Relaxed crystal structures

CaSi2B2O8 (P-1), relaxed in r2SCAN+rVV10:
{"group": "P-1", "cell": {"a": 5.633, "b": 5.666, "c": 6.986, "alpha": 104.29, "beta": 90.91, "gamma": 95.73}, "sites": [["Ca", "2i", 0.0823, 0.3171, 0.223], ["Si", "2i", 0.3156, 0.8244, 0.5099], ["Si", "2i", 0.4344, 0.9063, 0.1563], ["B", "2i", 0.058, 0.2038, 0.7699], ["B", "2i", 0.3827, 0.5264, 0.7755], ["O", "2i", 0.0392, 0.7626, 0.4116], ["O", "2i", 0.129, 0.88, 0.1079], ["O", "2i", 0.1912, 0.436, 0.8805], ["O", "2i", 0.2434, 0.0194, 0.7385], ["O", "2i", 0.3007, 0.5776, 0.6007], ["O", "2i", 0.386, 0.0757, 0.3956], ["O", "2i", 0.4267, 0.6443, 0.2577], ["O", "2i", 0.4884, 0.2108, 0.0834]]}

MgSi2B2O8 (P-1), relaxed in r2SCAN+rVV10:
{"group": "P-1", "cell": {"a": 5.659, "b": 5.48, "c": 7.399, "alpha": 98.27, "beta": 92.36, "gamma": 97.45}, "sites": [["Mg", "2i", 0.1146, 0.3074, 0.1066], ["Si", "2i", 0.2928, 0.8536, 0.5396], ["Si", "2i", 0.4276, 0.8875, 0.1531], ["B", "2i", 0.0492, 0.2095, 0.7513], ["B", "2i", 0.3915, 0.5552, 0.7878], ["O", "2i", 0.0395, 0.7593, 0.4206], ["O", "2i", 0.1233, 0.8912, 0.1145], ["O", "2i", 0.164, 0.4525, 0.8642], ["O", "2i", 0.2358, 0.0407, 0.7374], ["O", "2i", 0.3351, 0.5971, 0.6123], ["O", "2i", 0.3987, 0.0237, 0.3753], ["O", "2i", 0.4122, 0.5899, 0.1967], ["O", "2i", 0.4967, 0.1921, 0.0794]]}

CaGe2B2O8 (P-1), relaxed in r2SCAN+rVV10:
{"group": "P-1", "cell": {"a": 5.752, "b": 5.827, "c": 7.37, "alpha": 104.74, "beta": 91.53, "gamma": 95.39}, "sites": [["Ca", "2i", 0.0774, 0.3127, 0.2069], ["Ge", "2i", 0.3113, 0.8217, 0.5102], ["Ge", "2i", 0.4329, 0.8909, 0.1531], ["B", "2i", 0.064, 0.2116, 0.7732], ["B", "2i", 0.3822, 0.5326, 0.7771], ["O", "2i", 0.0294, 0.7532, 0.3985], ["O", "2i", 0.1131, 0.8705, 0.1058], ["O", "2i", 0.1987, 0.4391, 0.879], ["O", "2i", 0.2376, 0.0267, 0.7427], ["O", "2i", 0.2887, 0.5753, 0.6114], ["O", "2i", 0.3793, 0.0784, 0.393], ["O", "2i", 0.4249, 0.6263, 0.2584], ["O", "2i", 0.4893, 0.2188, 0.0901]]}

SrSi2B2O8 (P-1), relaxed in r2SCAN+rVV10:
{"group": "P-1", "cell": {"a": 5.742, "b": 5.935, "c": 7.043, "alpha": 100.4, "beta": 90.24, "gamma": 94.36}, "sites": [["Sr", "2i", 0.1007, 0.3258, 0.2197], ["Si", "2i", 0.3157, 0.8372, 0.5196], ["Si", "2i", 0.4332, 0.9233, 0.1501], ["B", "2i", 0.0439, 0.1818, 0.7591], ["B", "2i", 0.357, 0.4556, 0.7369], ["O", "2i", 0.0485, 0.7707, 0.4192], ["O", "2i", 0.1365, 0.8765, 0.1119], ["O", "2i", 0.1806, 0.4012, 0.8577], ["O", "2i", 0.2254, 0.0049, 0.7297], ["O", "2i", 0.3131, 0.5847, 0.603], ["O", "2i", 0.391, 0.0714, 0.3901], ["O", "2i", 0.4469, 0.6742, 0.2722], ["O", "2i", 0.4688, 0.1873, 0.0685]]}

MgGe2B2O8 (P-1), relaxed in r2SCAN+rVV10:
{"group": "P-1", "cell": {"a": 5.684, "b": 5.723, "c": 7.687, "alpha": 100.59, "beta": 92.76, "gamma": 96.16}, "sites": [["Mg", "2i", 0.1221, 0.3292, 0.1047], ["Ge", "2i", 0.2921, 0.8435, 0.5336], ["Ge", "2i", 0.4285, 0.8867, 0.1543], ["B", "2i", 0.0575, 0.2141, 0.7615], ["B", "2i", 0.3903, 0.5533, 0.7869], ["O", "2i", 0.0271, 0.7515, 0.404], ["O", "2i", 0.1055, 0.8744, 0.1091], ["O", "2i", 0.1757, 0.4539, 0.8703], ["O", "2i", 0.2411, 0.0456, 0.744], ["O", "2i", 0.3185, 0.5858, 0.6194], ["O", "2i", 0.3837, 0.0518, 0.3822], ["O", "2i", 0.4094, 0.5887, 0.2122], ["O", "2i", 0.4859, 0.2033, 0.0823]]}

MgSn2B2O8 (P-1), relaxed in r2SCAN+rVV10:
{"group": "P-1", "cell": {"a": 5.79, "b": 6.143, "c": 8.089, "alpha": 105.82, "beta": 92.55, "gamma": 93.78}, "sites": [["Mg", "2i", 0.1239, 0.404, 0.1174], ["Sn", "2i", 0.3042, 0.8098, 0.5099], ["Sn", "2i", 0.4151, 0.8961, 0.1498], ["B", "2i", 0.0859, 0.22, 0.7755], ["B", "2i", 0.3939, 0.5431, 0.7787], ["O", "2i", 0.0153, 0.7339, 0.3698], ["O", "2i", 0.0709, 0.8159, 0.0889], ["O", "2i", 0.2191, 0.4528, 0.8789], ["O", "2i", 0.2449, 0.0424, 0.7435], ["O", "2i", 0.2994, 0.5776, 0.6305], ["O", "2i", 0.3598, 0.0736, 0.3934], ["O", "2i", 0.4095, 0.606, 0.2483], ["O", "2i", 0.4674, 0.2218, 0.0917]]}
